Relaxed surfaces of MnCoP (Pnma)

Miller indices refer to the conventional cell with roughly a = 5.9 Å, b = 3.5 Å, c = 6.7 Å. A slab's termination, or an adsorbate's site, needn't be the most stable one. Unless it was free, the lattice is the bulk crystal's, which may come from another functional.

A (210) slab with H2O added as an adsorbate (16 Co, 2 H, 16 Mn, 1 O and 16 P atoms, net moment 62.8 μB), relaxed in r2SCAN with the first 24 atoms held:
51
Lattice="6.6314 0 0 0 9.0954 0 0 0 22.3179" pbc="T T F"
P 0.852 0.3 5.809
P 2.464 4.847 5.809
Mn 2.13 2.413 6.108
Mn 1.186 6.961 6.108
Co 0.445 4.376 6.499
Co 2.871 8.924 6.499
Co 6.249 1.92 6.685
Co 3.698 6.468 6.685
Mn 4.485 3.938 6.911
Mn 5.462 8.486 6.911
P 4.145 1.498 7.039
P 5.802 6.045 7.039
P 0.825 2.995 8.136
P 2.49 7.543 8.136
Mn 1.136 0.529 8.33
Mn 2.179 5.077 8.33
Co 2.892 2.494 8.681
Co 0.424 7.042 8.681
Co 3.759 0.083 8.874
Co 6.188 4.631 8.874
Mn 5.478 2.047 9.198
Mn 4.469 6.595 9.198
P 4.131 4.142 9.442
P 5.816 8.69 9.442
P 2.501 1.092 10.373
P 0.813 5.64 10.37
Mn 1.154 3.19 10.608
Mn 2.157 7.733 10.62
Co 0.443 0.609 10.94
Co 2.88 5.151 10.966
Co 3.739 2.741 11.139
Co 6.197 7.289 11.136
Mn 4.456 0.16 11.493
Mn 5.491 4.712 11.493
P 5.81 2.247 11.68
P 4.138 6.77 11.711
P 2.483 3.749 12.753
Mn 1.137 5.862 12.85
P 0.827 8.299 12.774
Mn 2.132 1.308 12.905
Co 0.385 3.326 13.129
Co 2.937 7.909 13.106
Co 6.177 0.868 13.321
Co 3.689 5.446 13.433
Mn 4.515 2.836 13.706
Mn 5.452 7.388 13.696
P 4.163 0.395 14.037
P 5.795 4.952 13.99
H 2.022 5.116 15.507
O 2.891 5.545 15.506
H 2.706 6.485 15.633

A (210) slab (16 Co, 16 Mn and 16 P atoms, net moment 62.8 μB), relaxed in r2SCAN with the first 24 atoms held:
48
Lattice="6.6314 0 0 0 9.0954 0 0 0 22.3179" pbc="T T F"
P 0.852 0.3 5.809
P 2.464 4.847 5.809
Mn 2.13 2.413 6.108
Mn 1.186 6.961 6.108
Co 0.445 4.376 6.499
Co 2.871 8.924 6.499
Co 6.249 1.92 6.685
Co 3.698 6.468 6.685
Mn 4.485 3.938 6.911
Mn 5.462 8.486 6.911
P 4.145 1.498 7.039
P 5.802 6.045 7.039
P 0.825 2.995 8.136
P 2.49 7.543 8.136
Mn 1.136 0.529 8.33
Mn 2.179 5.077 8.33
Co 2.892 2.494 8.681
Co 0.424 7.042 8.681
Co 3.759 0.083 8.874
Co 6.188 4.631 8.874
Mn 5.478 2.047 9.198
Mn 4.469 6.595 9.198
P 4.131 4.142 9.442
P 5.816 8.69 9.442
P 2.501 1.092 10.377
P 0.815 5.64 10.377
Mn 1.155 3.189 10.622
Mn 2.159 7.738 10.625
Co 0.443 0.605 10.945
Co 2.872 5.153 10.946
Co 3.739 2.741 11.137
Co 6.206 7.289 11.136
Mn 4.453 0.158 11.49
Mn 5.494 4.704 11.489
P 5.807 2.241 11.686
P 4.142 6.787 11.686
P 2.486 3.74 12.781
P 0.83 8.287 12.779
Mn 2.145 1.296 12.906
Mn 1.17 5.846 12.909
Co 0.384 3.317 13.14
Co 2.937 7.867 13.134
Co 6.188 0.86 13.323
Co 3.758 5.41 13.324
Mn 4.504 2.823 13.708
Mn 5.448 7.371 13.71
P 4.168 0.39 14.013
P 5.779 4.934 14.01
